Relaxed crystal structures

RaBaPo2 (R-3m), relaxed in r2SCAN:
{"group": "R-3m", "cell": {"a": 5.163, "c": 25.308}, "sites": [["Ba", "3a", 0, 0, 0], ["Ra", "3b", 0, 0, 0.5], ["Po", "6c", 0, 0, 0.2525]]}

BaPo (P63/mmc), no spin, relaxed in r2SCAN:
{"group": "P6_3/mmc", "cell": {"a": 6.092, "c": 7.138}, "sites": [["Ba", "2c", "1/3", "2/3", 0.25], ["Po", "2d", "1/3", "2/3", 0.75]]}

RaBaPo2 (P-3m1), relaxed in r2SCAN:
{"group": "P-3m1", "cell": {"a": 5.06, "c": 8.879}, "sites": [["Ba", "1a", 0, 0, 0], ["Ra", "1b", 0, 0, 0.5], ["Po", "2d", "1/3", "2/3", 0.243]]}

Cs2Ba2PtPo2 (R-3m), relaxed in r2SCAN:
{"group": "R-3m", "cell": {"a": 5.236, "c": 40.933}, "sites": [["Pt", "3a", 0, 0, 0], ["Ba", "6c", 0, 0, 0.3699], ["Po", "6c", 0, 0, 0.2488], ["Cs", "6c", 0, 0, 0.1335]]}

BaTe (Fm-3m), relaxed in r2SCANh:
{"group": "Fm-3m", "cell": {"a": 7.06}, "sites": [["Ba", "4a", 0, 0, 0], ["Te", "4b", 0.5, 0.5, 0.5]]}

RaBaPo2 (Fd-3m), relaxed in r2SCAN:
{"group": "Fd-3m", "origin": 2, "cell": {"a": 14.607}, "sites": [["Ba", "16c", 0, 0, 0], ["Ra", "16d", 0.5, 0.5, 0.5], ["Po", "32e", 0.2475, 0.2475, 0.2475]]}

RaBaPo2 (Amm2), relaxed in r2SCAN:
{"group": "Amm2", "cell": {"a": 5.63, "b": 4.706, "c": 13.771}, "sites": [["Ba", "2a", 0, 0, 0.385], ["Po", "2a", 0, 0, 0.1266], ["Ra", "2b", 0.5, 0, 0.625], ["Po", "2b", 0.5, 0, 0.8885]]}
